Relaxed structures from a DFT study of Al on Zn's site next to interstitial O in InGaZnO4 (P2/m)

They can include metastable forms and reference structures, such as a clean host or a free molecule. Learned potentials proposed many of the starting structures, and made any amorphous part.

A periodic cell (AlGa24In24O97Zn23, charge -1), relaxed in r2SCAN:
169
Lattice="-9.5138 3.2959 -8.5977 -2.0024 -9.8877 8.5977 -7.7605 6.5918 8.5977" pbc="T T T"
O -11.478 4.943 -5.42
O -8.676 3.395 -5.324
In -7.622 1.664 -4.575
In -10.508 0.004 -4.312
In -10.516 3.304 -4.263
O -6.701 0.034 -3.384
O -12.424 3.279 -3.272
O -9.549 -1.643 -3.209
O -9.532 1.653 -3.222
Zn -6.723 0.041 -1.413
Zn -6.725 3.291 -1.36
Ga -9.554 -1.591 -1.265
Zn -12.411 -0.059 -1.31
Ga -9.549 1.67 -1.288
Zn -12.457 3.271 -1.285
Zn -12.518 6.611 -1.28
Ga -3.799 1.612 -1.207
Ga -9.579 4.962 -1.214
O -10.457 0.035 -1.067
O -10.473 3.297 -1.054
O -10.474 -3.213 -1.047
O -4.764 -0.013 -1.04
O -7.719 -1.592 -0.93
O -13.424 1.572 -0.899
O -7.721 1.654 -0.908
O -13.513 4.916 -0.943
O -9.559 -1.605 0.935
O -3.81 -1.636 0.912
O -3.798 1.628 0.92
O -9.565 1.662 0.942
O -9.566 4.945 0.92
O -15.307 4.992 0.911
O -9.537 -4.858 0.99
O -12.532 -3.324 1.04
O -1.051 -0.037 0.987
O -12.541 3.288 1.018
O -12.546 6.612 0.97
O -6.827 -3.256 1.081
O -12.511 -0.044 1.051
O -6.815 0.026 1.091
O -6.805 3.296 1.053
Zn -16.366 6.681 1.135
Ga -13.446 -1.677 1.238
Ga -13.43 1.61 1.237
Ga -13.471 4.955 1.193
Zn -10.558 -6.531 1.258
Ga -7.711 -4.91 1.254
Zn -4.857 -3.28 1.297
Zn -10.563 -3.248 1.35
Ga -1.974 -1.658 1.258
Ga -7.724 -1.615 1.255
Zn -4.846 -0.004 1.309
Ga -7.729 1.662 1.259
Zn -10.571 3.297 1.347
Zn -10.555 0.025 1.374
O -15.257 8.322 1.403
O -13.44 4.959 3.129
O -7.689 -4.958 3.198
O -13.463 -1.658 3.183
O -7.726 -1.635 3.206
O -1.961 -1.635 3.178
O -13.416 1.637 3.179
O -7.745 1.672 3.227
O -16.389 3.303 3.199
O -7.732 4.922 3.189
O -16.439 6.567 3.194
O -13.302 8.246 3.201
O -10.618 -3.255 3.331
O -4.851 -3.309 3.279
O -4.862 -0.013 3.291
O -10.579 3.298 3.334
O -4.879 3.279 3.304
O -10.589 6.578 3.304
O -10.606 0.021 3.35
In -15.397 1.654 4.19
In -15.412 4.965 4.185
In -3.873 -4.954 4.29
In -9.641 -4.931 4.306
In -12.524 -3.294 4.328
In -6.759 -3.311 4.272
In -15.397 -1.656 4.267
In -3.872 -1.662 4.283
In -12.528 -0.003 4.328
In -6.764 -0.005 4.312
In -3.879 1.638 4.314
In -12.529 3.308 4.266
In -6.784 3.276 4.342
In -12.506 6.59 4.317
In -6.742 -6.598 4.361
In -9.637 -1.632 4.368
In -9.651 1.661 4.415
In -9.64 4.949 4.369
O -14.458 3.32 5.233
O -8.693 -6.628 5.261
O -2.879 -6.599 5.309
O -14.437 -3.281 5.334
O -8.644 -3.303 5.334
O -2.895 -3.31 5.305
O -14.465 0.007 5.299
O -5.788 -4.953 5.443
O -11.576 -4.921 5.447
O -5.778 -1.71 5.394
O -11.583 -1.641 5.45
O -8.651 0.001 5.362
O -5.766 1.619 5.419
O -17.305 1.687 5.355
O -11.641 1.669 5.425
O -11.614 4.939 5.422
O -5.775 -8.262 5.463
O -8.678 3.344 5.463
Ga -17.382 -1.415 7.227
Zn -14.523 3.357 7.206
Zn -2.934 -6.638 7.288
Zn -8.713 -3.262 7.312
Ga -5.722 -1.843 7.305
Zn -14.513 0.018 7.291
Ga -17.292 1.796 7.29
Ga -5.799 -5.02 7.382
Ga -11.578 -1.629 7.388
Zn -8.617 0.2 7.358
Ga -5.86 1.414 7.373
Ga -11.718 1.68 7.36
Al -8.677 3.278 7.384
Ga -11.619 4.921 7.368
Zn -8.661 6.475 7.353
O -12.543 -0.001 7.547
O -7.576 1.903 7.467
O -6.749 -6.636 7.553
O -6.717 -3.392 7.604
O -12.508 -3.282 7.569
O -18.194 0.233 7.592
O -9.943 1.877 7.642
O -12.606 3.328 7.588
O -9.783 4.812 7.57
O -3.948 -8.285 7.685
O -3.949 -4.981 7.684
O -9.723 -4.943 7.673
O -15.606 -1.612 7.719
O -9.716 -1.588 7.67
O -6.581 -0.314 7.666
O -15.475 1.71 7.66
O -7.258 4.301 7.89
O -5.781 -5.012 9.537
O -11.577 -1.639 9.508
O -8.811 -3.294 9.623
O -14.562 0.037 9.596
O -8.834 0.05 9.575
O -11.65 1.634 9.564
O -8.904 3.289 9.585
O -5.746 -1.741 9.688
Ga -3.945 -8.263 9.825
Ga -9.719 -4.947 9.835
Ga -9.714 -1.617 9.772
Zn -6.792 -0.032 9.8
Ga -9.794 1.664 9.8
Zn -6.839 -6.627 9.923
Zn -12.581 -3.292 9.92
Zn -6.815 -3.347 9.88
Ga -15.447 -1.619 9.856
Zn -12.612 -0.014 9.942
O -9.725 -1.635 11.729
O -9.738 1.653 11.753
O -6.88 -3.329 11.864
O -12.614 -0.02 11.915
In -8.779 -3.273 12.832
In -8.758 0.021 12.837
In -11.629 -1.657 12.923
O -10.628 -3.294 13.941
O -7.823 -4.925 13.969
